Relaxed surfaces of Hf3GeC2 (P63/mmc)

Miller indices refer to the conventional cell with roughly a = 3.3 Å, c = 18.8 Å. A slab's termination, or an adsorbate's site, needn't be the most stable one. Unless it was free, the lattice is the bulk crystal's, which may come from another functional.

A (0001) slab (8 C, 4 Ge and 12 Hf atoms), relaxed in r2SCAN with the first 10 atoms held:
24
Lattice="3.3066 0 0 0 5.7273 0 0 0 31.5611" pbc="T T F"
Hf 0 0 12.17
Hf 1.653 2.864 12.17
C 1.653 0.955 13.545
C 0 3.818 13.545
Hf 0 1.909 14.722
Hf 1.653 4.773 14.722
Ge 0 0 16.839
Ge 1.653 2.864 16.839
Hf 0 1.909 18.957
Hf 1.653 4.773 18.957
Ge 1.653 3.786 7.307
Ge 0 0.01 7.369
Hf 1.653 0.912 9.566
Hf 0 3.83 9.668
C 0 1.902 10.757
C 1.653 4.785 10.829
C 1.653 0.955 20.122
C 0 3.818 20.122
Hf 0 0 21.501
Hf 1.653 2.863 21.501
C 0 1.909 22.899
C 1.653 4.772 22.898
Hf 1.653 0.955 24.043
Hf 0 3.818 24.042

A (10-10) slab (16 C, 8 Ge and 24 Hf atoms), relaxed in r2SCAN:
48
Lattice="3.3066 0 0 0 18.6789 0 0 0 29.3181" pbc="T T F"
Ge 0 4.67 7.403
Hf 1.653 2.705 8.559
Hf 1.653 6.634 8.559
C 0 1.551 9.469
C 0 7.788 9.469
Ge 1.653 4.67 10.344
Hf 1.653 0.203 10.498
Hf 1.653 9.136 10.498
C 0 10.548 11.251
C 0 17.47 11.251
Hf 0 2.711 11.459
Hf 0 6.629 11.459
Hf 1.653 11.772 12.124
Hf 1.653 16.247 12.124
C 1.653 1.483 12.347
C 1.653 7.857 12.347
Ge 0 14.009 12.78
Hf 0 0.077 13.274
Hf 0 9.263 13.274
Ge 0 4.67 13.425
C 1.653 10.714 14.094
C 1.653 17.304 14.094
Hf 1.653 2.618 14.351
Hf 1.653 6.721 14.351
Hf 0 11.958 14.968
Hf 0 16.061 14.968
C 0 1.375 15.224
C 0 7.965 15.224
Ge 1.653 14.009 15.893
Hf 1.653 9.416 16.044
Hf 1.653 18.602 16.044
Ge 1.653 4.67 16.538
C 0 10.822 16.971
C 0 17.196 16.971
Hf 0 2.432 17.194
Hf 0 6.907 17.194
Hf 1.653 12.05 17.86
Hf 1.653 15.968 17.86
C 1.653 1.209 18.067
C 1.653 8.13 18.067
Hf 0 9.543 18.82
Hf 0 18.476 18.82
Ge 0 14.009 18.974
C 1.653 10.891 19.849
C 1.653 17.128 19.849
Hf 0 12.044 20.759
Hf 0 15.974 20.759
Ge 1.653 14.009 21.915

A (10-11) slab (16 C, 8 Ge and 24 Hf atoms), relaxed in r2SCAN with the first 26 atoms held:
48
Lattice="3.3066 0 0 1.6533 18.8971 0 0 0 29.3036" pbc="T T F"
C 1.653 0.636 11.718
Ge 1.653 13.413 11.746
C 3.307 10.013 12.19
Hf 1.653 18.029 12.453
C 1.653 7.149 12.717
Ge 3.307 3.748 13.161
C 3.307 16.525 13.189
Hf 1.653 11.031 13.312
Hf 1.653 1.51 13.784
Hf 3.307 8.364 13.869
Hf 1.653 15.217 13.954
Hf 1.653 5.697 14.426
C 3.307 0.202 14.549
Ge 3.307 12.979 14.576
C 1.653 9.579 15.021
Hf 3.307 17.595 15.284
C 3.307 6.715 15.547
Ge 1.653 3.314 15.992
C 1.653 16.091 16.019
Hf 3.307 10.597 16.143
Hf 3.307 1.076 16.614
Hf 1.653 7.93 16.699
Hf 3.307 14.783 16.784
Hf 3.307 5.263 17.256
Ge 1.653 12.546 17.407
C 3.307 18.666 17.38
Ge 3.307 4.627 7.56
Hf 1.654 2.427 8.248
C 3.307 1.101 8.88
Hf 1.653 6.518 8.88
Hf 3.307 18.511 9.735
C 3.306 7.585 9.887
Ge 1.653 4.2 10.282
C 1.653 16.992 10.332
Hf 3.308 1.981 11.008
Hf 3.306 15.7 11.125
Hf 1.653 8.757 11.15
Hf 3.306 6.093 11.635
C 3.307 9.167 17.863
Hf 1.653 17.133 18.011
C 1.654 6.288 18.384
C 3.306 15.612 18.895
Hf 1.654 10.269 18.969
Hf 3.307 7.559 19.389
Hf 1.652 14.272 19.514
C 1.654 8.708 20.7
Ge 3.306 12.155 20.664
Hf 3.308 9.693 21.656

A (20-21) slab (32 C, 16 Ge and 48 Hf atoms), relaxed in r2SCAN with the first 60 atoms held:
96
Lattice="3.3066 0 0 1.6533 37.4674 0 0 0 30.3041" pbc="T T F"
Hf 3.307 34.558 11.707
C 3.307 10.392 11.769
Ge 1.653 23.061 11.783
C 1.653 1.007 12.007
Hf 1.653 27.718 12.14
C 3.307 16.961 12.273
C 1.653 7.576 12.511
Ge 1.653 32.374 12.497
Hf 3.307 20.877 12.573
Hf 1.653 11.492 12.811
Hf 3.307 25.1 12.896
Hf 1.653 37.03 12.854
Hf 1.653 15.715 13.134
Ge 3.307 4.218 13.211
C 3.307 29.016 13.197
C 1.653 19.631 13.435
Hf 3.307 8.874 13.567
C 3.307 35.585 13.7
Ge 3.307 13.53 13.924
C 1.653 26.2 13.938
Hf 1.653 2.034 14
Hf 1.653 30.116 14.238
Hf 1.653 6.257 14.324
Hf 3.307 18.187 14.281
C 1.653 10.173 14.624
Ge 3.307 22.843 14.638
Hf 1.653 34.339 14.562
C 3.307 0.788 14.862
Hf 3.307 27.499 14.995
C 1.653 16.742 15.128
C 3.307 7.357 15.366
Hf 1.653 20.658 15.428
Ge 3.307 32.155 15.352
Hf 3.307 11.273 15.666
Hf 3.307 36.811 15.709
Hf 1.653 24.881 15.752
Hf 3.307 15.496 15.99
Ge 1.653 3.999 16.066
C 1.653 28.797 16.052
C 3.307 19.412 16.29
Hf 1.653 8.656 16.423
C 1.653 35.366 16.555
Ge 1.653 13.312 16.78
C 3.307 25.981 16.793
Hf 3.307 1.815 16.856
Hf 1.653 17.968 17.136
Hf 3.307 29.897 17.094
Hf 3.307 6.038 17.179
Hf 3.307 34.12 17.417
C 3.307 9.954 17.48
Ge 1.653 22.624 17.493
C 1.653 0.569 17.717
Hf 1.653 27.28 17.85
C 3.307 16.523 17.983
C 1.653 7.138 18.221
Ge 1.653 31.936 18.207
Hf 3.307 20.439 18.283
Hf 1.653 11.054 18.521
Hf 3.307 24.662 18.607
Hf 1.653 36.592 18.564
Ge 3.307 4.656 7.571
Hf 1.654 2.505 8.415
Hf 1.653 6.65 8.734
Ge 3.307 23.261 9.009
C 3.307 1.233 9.145
C 3.307 7.798 9.652
Hf 1.653 21.122 9.838
Hf 1.653 25.252 10.14
Hf 3.307 37.283 10.115
Ge 1.653 4.443 10.302
C 3.307 19.83 10.551
Hf 1.653 9.041 10.824
C 1.653 35.809 10.825
C 3.307 26.443 11.027
Hf 3.307 2.288 11.196
Hf 3.307 6.433 11.513
Hf 1.653 18.427 11.535
Hf 1.653 15.24 18.797
C 3.307 28.602 18.917
Hf 3.307 8.471 19.172
C 1.653 19.197 19.155
C 3.307 35.123 19.489
Ge 3.307 13.073 19.694
C 1.653 25.768 19.654
Hf 3.307 17.714 19.876
Hf 1.653 29.781 19.936
Hf 1.654 33.809 20.185
C 1.653 9.7 20.363
Hf 3.306 27.112 20.559
C 1.653 16.307 20.844
Hf 3.307 10.855 21.272
Ge 3.307 31.786 21.488
Hf 3.306 15.03 21.569
C 1.653 28.357 21.78
Ge 1.653 12.872 22.403
Hf 3.306 29.407 22.664

A (0001) slab (16 C, 8 Ge and 24 Hf atoms), relaxed in r2SCAN:
48
Lattice="3.3066 0 0 0 11.4545 0 0 0 33.6789" pbc="T T F"
Ge 1.653 9.49 7.3
Ge 0 11.439 7.416
Hf 1.653 0.865 9.587
Hf 0 3.786 9.611
Hf 1.653 6.637 9.598
Hf 0 9.522 9.677
C 0 1.888 10.752
C 1.653 4.729 10.762
C 0 7.573 10.755
C 1.653 10.478 10.836
Hf 1.653 2.818 12.15
Hf 0 5.689 12.159
Hf 1.653 8.547 12.181
Hf 0 11.425 12.168
C 0 3.778 13.535
C 1.653 6.642 13.542
C 1.653 0.92 13.551
C 0 9.505 13.551
Hf 0 1.876 14.712
Hf 1.653 4.732 14.706
Hf 0 7.591 14.714
Hf 1.653 10.463 14.718
Ge 1.653 2.828 16.837
Ge 0 5.689 16.836
Ge 1.653 8.555 16.842
Ge 0 11.417 16.843
Hf 0 1.864 18.965
Hf 1.653 4.736 18.961
Hf 0 7.603 18.967
Hf 1.653 10.46 18.973
C 1.653 0.915 20.137
C 0 3.778 20.127
C 1.653 6.647 20.128
C 0 9.505 20.144
Hf 1.653 2.82 21.498
Hf 0 5.698 21.511
Hf 1.653 8.545 21.529
Hf 0 11.416 21.52
C 1.653 4.751 22.843
C 0 1.846 22.924
C 0 7.615 22.927
C 1.653 10.456 22.917
Hf 0 3.795 24.001
Hf 1.653 0.91 24.081
Hf 1.653 6.592 24.092
Hf 0 9.513 24.068
Ge 0 5.712 26.263
Ge 1.653 3.763 26.378
